Relaxed structures: Cmcm ZrSi2(010) on Pm-3m BaNbO3(100)

5 cells of ZrSi2(010) on 4 of BaNbO3(100), with [201] along [010]; the film is strained by −0.2% and −0.7% in the plane and +0.6% along its normal. The learned potential PET-MAD placed the film on the substrate, for up to three pairs of terminations. DFT then relaxed up to 6 Å on each side of the interface, with the rest of the substrate held and the rest of the film rigid, and the same atoms of each slab alone.

The interface (12 Ba, 12 Nb, 36 O, 40 Si and 20 Zr atoms), relaxed in r2SCAN+rVV10:
120
Lattice="8.1741 0 0 0 8.1741 0 0 0 38.4" pbc="T T F"
O 2.041 2.039 6.732
O 6.128 2.039 6.732
O 2.041 6.126 6.732
O 6.128 6.126 6.732
Ba 0.006 4.086 6.817
Ba 4.093 4.086 6.817
Ba 0.006 8.173 6.817
Ba 4.093 8.173 6.817
O 0 2.042 8.745
Nb 2.043 2.041 8.746
O 4.087 2.042 8.745
Nb 6.13 2.041 8.746
O 2.045 4.084 8.745
O 6.132 4.084 8.745
O 0 6.129 8.745
Nb 2.043 6.128 8.746
O 4.087 6.129 8.745
Nb 6.13 6.128 8.746
O 2.045 8.171 8.745
O 6.132 8.171 8.745
O 2.043 2.043 10.797
O 6.13 2.043 10.797
Ba 4.085 4.083 10.831
Ba 8.172 4.083 10.831
O 2.043 6.13 10.797
O 6.13 6.13 10.797
Ba 4.085 8.17 10.831
Ba 8.172 8.17 10.831
O 2.048 0.016 12.768
O 0.013 2.028 12.809
O 4.105 2.032 12.809
O 2.054 4.101 12.828
O 6.122 4.069 12.818
O 4.071 6.132 12.771
O 8.155 6.144 12.831
O 6.121 8.159 12.808
Nb 2.063 2.034 12.876
Nb 6.13 2.019 12.876
Nb 6.104 6.133 12.861
Nb 2.049 6.153 12.873
O 2.147 2.013 14.833
Ba 0.001 4.057 14.815
Ba 4.093 4.062 14.848
O 5.961 6.122 14.829
O 2.07 6.318 14.809
Ba 0.009 0.019 14.863
O 6.173 1.927 14.86
Ba 4.072 0.015 15.069
O 2.042 4.231 16.486
O 8.044 6.056 16.509
O 6.297 3.958 16.816
O 0.158 2.334 16.856
Nb 5.913 5.815 16.936
O 1.931 0.198 17.015
O 4.308 2.073 17.024
O 3.884 6.031 16.996
Nb 1.715 6.295 16.991
O 6.197 7.927 17.003
Nb 6.426 1.751 17.082
Nb 2.243 2.382 17.083
Zr 8.037 3.812 18.771
Zr 1.603 0.475 19.148
Zr 3.393 5.55 19.114
Zr 4.699 2.333 19.171
Zr 6.498 7.337 19.172
Si 0.795 6.241 19.59
Si 2.26 3.034 19.671
Si 7.286 1.523 19.762
Si 5.759 4.792 19.772
Si 4.047 8.017 19.906
Si 1.561 4.688 21.219
Si 6.495 3.125 21.308
Si 8.132 7.975 21.302
Si 3.158 1.464 21.365
Si 4.889 6.374 21.375
Zr 5.667 0.671 22.183
Zr 0.731 2.274 22.163
Zr 4.021 3.914 22.168
Zr 7.326 5.544 22.167
Zr 2.404 7.151 22.171
Si 1.578 0.639 24.31
Si 7.302 1.457 24.312
Si 4.847 2.273 24.31
Si 2.397 3.092 24.312
Si 8.117 3.908 24.31
Si 5.667 4.726 24.312
Si 3.212 5.543 24.31
Si 0.763 6.361 24.312
Si 6.482 7.178 24.31
Si 4.032 7.996 24.312
Zr 3.212 1.457 26.456
Zr 6.482 3.092 26.456
Zr 1.578 4.727 26.456
Zr 4.847 6.362 26.456
Zr 8.117 7.997 26.456
Si 5.665 0.639 27.265
Si 0.761 2.274 27.265
Si 4.03 3.909 27.265
Si 7.3 5.543 27.265
Si 2.396 7.178 27.265
Si 1.58 0.639 28.82
Si 4.849 2.274 28.82
Si 8.119 3.909 28.82
Si 3.214 5.544 28.82
Si 6.484 7.179 28.82
Zr 7.3 1.455 29.576
Zr 2.396 3.09 29.576
Zr 5.666 4.725 29.576
Zr 0.761 6.359 29.576
Zr 4.031 7.994 29.576
Si 5.667 0.633 31.755
Si 3.212 1.46 31.756
Si 0.762 2.268 31.755
Si 6.482 3.094 31.756
Si 4.032 3.903 31.755
Si 1.577 4.729 31.756
Si 7.301 5.537 31.755
Si 4.847 6.364 31.756
Si 2.397 7.172 31.755
Si 8.116 7.999 31.756

The strained slab of Cmcm ZrSi2(010) alone (40 Si and 20 Zr atoms), relaxed in r2SCAN+rVV10:
60
Lattice="8.1741 0 0 0 8.1741 0 0 0 25.6" pbc="T T F"
Zr 1.519 0.689 6.504
Zr 4.788 2.324 6.504
Zr 8.058 3.958 6.504
Zr 3.153 5.593 6.504
Zr 6.423 7.228 6.504
Si 7.241 1.506 6.945
Si 2.336 3.141 6.945
Si 5.606 4.776 6.945
Si 0.701 6.411 6.945
Si 3.971 8.046 6.945
Si 3.154 1.505 8.589
Si 6.424 3.14 8.589
Si 1.519 4.775 8.589
Si 4.789 6.41 8.589
Si 8.059 8.044 8.589
Zr 5.607 0.688 9.481
Zr 0.702 2.323 9.481
Zr 3.972 3.958 9.481
Zr 7.242 5.592 9.481
Zr 2.337 7.227 9.481
Si 1.519 0.687 11.609
Si 7.243 1.505 11.611
Si 4.789 2.321 11.609
Si 2.339 3.14 11.611
Si 8.058 3.956 11.609
Si 5.608 4.775 11.611
Si 3.154 5.591 11.609
Si 0.704 6.409 11.611
Si 6.424 7.226 11.609
Si 3.974 8.044 11.611
Zr 3.154 1.505 13.755
Zr 6.423 3.14 13.755
Zr 1.519 4.775 13.755
Zr 4.789 6.41 13.755
Zr 8.058 8.045 13.755
Si 5.607 0.687 14.564
Si 0.702 2.322 14.564
Si 3.972 3.957 14.564
Si 7.241 5.591 14.564
Si 2.337 7.226 14.564
Si 1.521 0.687 16.119
Si 4.791 2.322 16.119
Si 8.06 3.957 16.119
Si 3.156 5.592 16.119
Si 6.425 7.227 16.119
Zr 7.242 1.503 16.875
Zr 2.337 3.138 16.875
Zr 5.607 4.772 16.875
Zr 0.702 6.407 16.875
Zr 3.972 8.042 16.875
Si 5.608 0.681 19.054
Si 3.153 1.508 19.055
Si 0.704 2.316 19.054
Si 6.423 3.142 19.055
Si 3.973 3.951 19.054
Si 1.518 4.777 19.055
Si 7.243 5.585 19.054
Si 4.788 6.412 19.055
Si 2.338 7.22 19.054
Si 8.058 8.047 19.055

The interface (12 Ba, 12 Nb, 36 O, 40 Si and 20 Zr atoms), relaxed in r2SCAN+rVV10:
120
Lattice="8.1741 0 0 0 8.1741 0 0 0 38.4" pbc="T T F"
O 2.041 2.039 6.63
O 6.128 2.039 6.63
O 2.041 6.126 6.63
O 6.128 6.126 6.63
Ba 0.006 4.086 6.714
Ba 4.093 4.086 6.714
Ba 0.006 8.173 6.714
Ba 4.093 8.173 6.714
O 0 2.042 8.643
Nb 2.043 2.041 8.643
O 4.087 2.042 8.643
Nb 6.13 2.041 8.643
O 2.045 4.084 8.643
O 6.132 4.084 8.643
O 0 6.129 8.643
Nb 2.043 6.128 8.643
O 4.087 6.129 8.643
Nb 6.13 6.128 8.643
O 2.045 8.171 8.643
O 6.132 8.171 8.643
O 2.043 2.043 10.694
O 6.13 2.043 10.694
Ba 4.085 4.083 10.728
Ba 8.172 4.083 10.728
O 2.043 6.13 10.694
O 6.13 6.13 10.694
Ba 4.085 8.17 10.728
Ba 8.172 8.17 10.728
O 4.089 2.047 12.728
Nb 6.129 2.042 12.749
O 8.17 2.036 12.727
O 2.037 4.088 12.727
O 6.144 4.09 12.725
Nb 2.042 6.129 12.749
O 4.091 6.113 12.725
O 8.168 6.144 12.725
O 2.048 8.17 12.727
O 6.114 8.168 12.725
Nb 2.042 2.042 12.755
Nb 6.129 6.129 12.771
O 2.042 2.042 14.751
O 6.13 2.042 14.774
Ba 4.172 4.105 14.757
Ba 8.152 4.17 14.757
O 2.042 6.129 14.774
O 6.13 6.129 14.793
Ba 4.107 8.088 14.758
Ba 8.087 8.153 14.757
O 1.62 0.001 16.745
O 4.084 1.62 16.746
O 0.001 2.465 16.746
O 2.465 4.084 16.744
Nb 2.043 2.042 16.852
Nb 6.13 2.042 16.882
Nb 2.042 6.129 16.876
O 5.708 4.098 16.997
O 8.165 5.706 17
O 4.094 6.552 17
O 6.552 8.161 16.997
Nb 6.13 6.129 17.24
Si 4.264 1.313 18.544
Si 7.995 2.771 18.543
Si 2.771 4.263 18.541
Si 1.314 7.995 18.541
Zr 6.872 0.389 19.339
Zr 5.388 3.695 19.339
Zr 0.385 5.39 19.338
Zr 3.7 6.868 19.337
Zr 2.043 2.042 19.72
Si 6.13 6.129 19.755
Si 6.13 2.042 21.549
Si 2.884 0.34 21.623
Si 0.344 1.199 21.626
Si 3.742 2.884 21.626
Si 1.202 3.743 21.623
Si 6.975 4.485 21.592
Si 4.487 5.277 21.588
Si 2.043 6.129 21.555
Si 7.774 6.98 21.588
Si 5.285 7.771 21.591
Zr 4.495 1.224 23.752
Zr 7.765 2.859 23.752
Zr 2.861 4.494 23.752
Zr 6.13 6.128 23.752
Zr 1.226 7.763 23.752
Si 6.948 0.406 24.561
Si 2.044 2.04 24.561
Si 5.313 3.675 24.561
Si 0.409 5.31 24.561
Si 3.679 6.945 24.561
Si 2.863 0.407 26.1
Si 6.133 2.042 26.1
Si 1.229 3.677 26.1
Si 4.498 5.312 26.1
Si 7.768 6.947 26.1
Zr 0.41 1.225 26.909
Zr 3.68 2.86 26.909
Zr 6.95 4.494 26.909
Zr 2.045 6.129 26.909
Zr 5.315 7.764 26.909
Si 6.95 0.411 29.061
Si 4.498 1.225 29.058
Si 2.045 2.046 29.061
Si 7.768 2.86 29.058
Si 5.315 3.681 29.061
Si 2.863 4.495 29.058
Si 0.41 5.316 29.061
Si 6.133 6.13 29.058
Si 3.68 6.951 29.061
Si 1.228 7.764 29.058
Zr 2.86 0.408 31.178
Zr 6.129 2.043 31.178
Zr 1.225 3.678 31.178
Zr 4.494 5.313 31.178
Zr 7.764 6.948 31.178
Si 0.407 1.225 31.79
Si 3.676 2.86 31.79
Si 6.946 4.495 31.79
Si 2.042 6.13 31.79
Si 5.311 7.765 31.79

The strained slab of Cmcm ZrSi2(010) alone (40 Si and 20 Zr atoms), relaxed in r2SCAN+rVV10:
60
Lattice="8.1741 0 0 0 8.1741 0 0 0 25.92" pbc="T T F"
Si 4.498 1.222 6.566
Si 7.768 2.857 6.566
Si 2.864 4.492 6.566
Si 6.133 6.127 6.566
Si 1.229 7.761 6.566
Zr 6.951 0.405 7.106
Zr 2.046 2.039 7.106
Zr 5.316 3.674 7.106
Zr 0.412 5.309 7.106
Zr 3.681 6.944 7.106
Si 2.864 0.405 9.229
Si 0.412 1.223 9.228
Si 6.134 2.04 9.229
Si 3.682 2.858 9.228
Si 1.229 3.675 9.229
Si 6.951 4.493 9.228
Si 4.499 5.31 9.229
Si 2.047 6.128 9.228
Si 7.769 6.944 9.229
Si 5.316 7.762 9.228
Zr 4.499 1.222 11.381
Zr 7.769 2.857 11.381
Zr 2.864 4.492 11.381
Zr 6.134 6.127 11.381
Zr 1.23 7.762 11.381
Si 6.952 0.404 12.19
Si 2.047 2.039 12.19
Si 5.317 3.674 12.19
Si 0.413 5.308 12.19
Si 3.682 6.943 12.19
Si 2.867 0.406 13.729
Si 6.137 2.041 13.729
Si 1.232 3.675 13.729
Si 4.502 5.31 13.729
Si 7.772 6.945 13.729
Zr 0.414 1.223 14.539
Zr 3.684 2.858 14.539
Zr 6.953 4.493 14.539
Zr 2.049 6.128 14.539
Zr 5.319 7.763 14.539
Si 6.954 0.41 16.691
Si 4.502 1.224 16.688
Si 2.049 2.045 16.691
Si 7.771 2.858 16.688
Si 5.319 3.679 16.691
Si 2.867 4.493 16.688
Si 0.414 5.314 16.691
Si 6.136 6.128 16.688
Si 3.684 6.949 16.691
Si 1.232 7.763 16.688
Zr 2.863 0.407 18.807
Zr 6.133 2.042 18.807
Zr 1.228 3.676 18.807
Zr 4.498 5.311 18.807
Zr 7.768 6.946 18.807
Si 0.411 1.224 19.42
Si 3.68 2.858 19.42
Si 6.95 4.493 19.42
Si 2.046 6.128 19.42
Si 5.315 7.763 19.42

The interface (12 Ba, 12 Nb, 36 O, 40 Si and 20 Zr atoms), relaxed in r2SCAN+rVV10:
120
Lattice="8.1741 0 0 0 8.1741 0 0 0 38.4" pbc="T T F"
O 2.041 2.039 6.537
O 6.128 2.039 6.537
O 2.041 6.126 6.537
O 6.128 6.126 6.537
Ba 0.006 4.086 6.621
Ba 4.093 4.086 6.621
Ba 0.006 8.173 6.621
Ba 4.093 8.173 6.621
O 0 2.042 8.55
O 4.087 2.042 8.55
O 2.045 4.084 8.55
O 6.132 4.084 8.55
O 0 6.129 8.55
O 4.087 6.129 8.55
O 2.045 8.171 8.55
O 6.132 8.171 8.55
Nb 2.043 2.041 8.55
Nb 6.13 2.041 8.55
Nb 2.043 6.128 8.55
Nb 6.13 6.128 8.55
O 2.043 2.043 10.601
O 6.13 2.043 10.601
Ba 4.085 4.083 10.635
Ba 8.172 4.083 10.635
O 2.043 6.13 10.601
O 6.13 6.13 10.601
Ba 4.085 8.17 10.635
Ba 8.172 8.17 10.635
O 2.042 0 12.592
O 4.085 2.042 12.586
O 8.172 2.041 12.592
O 2.043 4.086 12.585
O 6.129 4.084 12.586
O 0 6.128 12.591
O 4.087 6.128 12.587
O 6.13 8.171 12.591
Nb 2.042 2.041 12.713
Nb 6.129 2.041 12.713
Nb 2.042 6.129 12.713
Nb 6.13 6.128 12.713
O 6.115 2.044 14.597
O 2.047 2.06 14.597
O 2.057 6.127 14.597
O 6.127 6.113 14.597
Ba 4.086 0 14.831
Ba 4.087 4.085 14.833
Ba 8.173 4.085 14.827
Ba 0 8.172 14.856
O 6.121 0.118 16.602
O 0.116 2.047 16.601
O 3.952 2.02 16.614
O 6.153 3.954 16.602
O 2.019 4.216 16.6
O 8.054 6.122 16.606
O 4.217 6.151 16.608
O 2.051 8.051 16.601
Nb 6.066 2.003 16.99
Nb 2.011 2.131 16.992
Nb 6.165 6.046 16.991
Nb 2.119 6.169 16.991
Si 1.783 0.868 19.344
Si 7.316 1.775 19.341
Si 0.869 6.392 19.343
Si 6.404 7.304 19.345
Si 4.951 2.478 19.42
Si 2.497 3.229 19.414
Si 5.689 4.942 19.413
Si 3.236 5.692 19.42
Si 0.008 4.084 19.534
Si 4.093 8.171 19.53
Zr 0.006 8.172 21.402
Zr 3.289 1.642 21.601
Zr 6.537 3.279 21.596
Zr 1.65 4.89 21.597
Zr 4.897 6.528 21.601
Si 5.745 0.807 22.367
Si 0.809 2.435 22.362
Si 4.094 4.085 22.393
Si 7.378 5.734 22.362
Si 2.442 7.362 22.367
Si 1.642 0.815 23.904
Si 4.911 2.45 23.904
Si 0.007 4.085 23.904
Si 3.276 5.719 23.904
Si 6.546 7.354 23.904
Zr 7.363 1.632 24.714
Zr 2.458 3.267 24.714
Zr 5.728 4.902 24.714
Zr 0.823 6.537 24.714
Zr 4.093 8.172 24.714
Si 5.728 0.814 26.859
Si 3.273 1.63 26.857
Si 0.824 2.449 26.859
Si 6.543 3.265 26.857
Si 4.093 4.083 26.859
Si 1.639 4.9 26.857
Si 7.363 5.718 26.859
Si 4.908 6.535 26.857
Si 2.458 7.353 26.859
Si 0.004 8.17 26.857
Zr 1.639 0.816 28.975
Zr 4.909 2.451 28.975
Zr 0.004 4.085 28.975
Zr 3.274 5.72 28.975
Zr 6.543 7.355 28.975
Si 7.362 1.632 29.887
Si 2.457 3.267 29.887
Si 5.727 4.902 29.887
Si 0.822 6.537 29.887
Si 4.092 8.171 29.887
Si 3.27 1.633 31.575
Si 6.54 3.268 31.575
Si 1.635 4.903 31.575
Si 4.905 6.538 31.575
Si 0 8.173 31.575
Zr 5.723 0.816 31.922
Zr 0.818 2.451 31.922
Zr 4.088 4.086 31.922
Zr 7.357 5.721 31.922
Zr 2.453 7.356 31.922

The strained slab of Cmcm ZrSi2(010) alone (40 Si and 20 Zr atoms), relaxed in r2SCAN+rVV10:
60
Lattice="8.1741 0 0 0 8.1741 0 0 0 25.6" pbc="T T F"
Si 7.366 1.631 6.521
Si 2.461 3.266 6.521
Si 5.731 4.9 6.521
Si 0.826 6.535 6.521
Si 4.096 8.17 6.521
Si 1.644 0.814 6.558
Si 4.913 2.449 6.558
Si 0.009 4.083 6.558
Si 3.279 5.718 6.558
Si 6.548 7.353 6.558
Zr 3.279 1.631 8.766
Zr 6.548 3.266 8.766
Zr 1.644 4.901 8.766
Zr 4.913 6.535 8.766
Zr 0.009 8.17 8.766
Si 5.731 0.814 9.481
Si 0.826 2.449 9.481
Si 4.096 4.083 9.481
Si 7.366 5.718 9.481
Si 2.461 7.353 9.481
Si 1.645 0.813 11.036
Si 4.914 2.448 11.036
Si 0.01 4.082 11.036
Si 3.279 5.717 11.036
Si 6.549 7.352 11.036
Zr 7.366 1.63 11.846
Zr 2.461 3.265 11.846
Zr 5.731 4.9 11.846
Zr 0.826 6.535 11.846
Zr 4.096 8.17 11.846
Si 5.731 0.812 13.991
Si 3.276 1.628 13.989
Si 0.827 2.446 13.991
Si 6.546 3.263 13.989
Si 4.096 4.081 13.991
Si 1.642 4.898 13.989
Si 7.366 5.716 13.991
Si 4.911 6.533 13.989
Si 2.461 7.351 13.991
Si 0.007 8.168 13.989
Zr 1.642 0.814 16.107
Zr 4.912 2.449 16.107
Zr 0.007 4.083 16.107
Zr 3.277 5.718 16.107
Zr 6.546 7.353 16.107
Si 7.365 1.63 17.019
Si 2.46 3.265 17.019
Si 5.73 4.9 17.019
Si 0.825 6.535 17.019
Si 4.095 8.169 17.019
Si 3.273 1.631 18.707
Si 6.543 3.266 18.707
Si 1.638 4.901 18.707
Si 4.908 6.536 18.707
Si 0.003 8.171 18.707
Zr 5.726 0.814 19.054
Zr 0.821 2.449 19.054
Zr 4.091 4.084 19.054
Zr 7.36 5.719 19.054
Zr 2.456 7.353 19.054
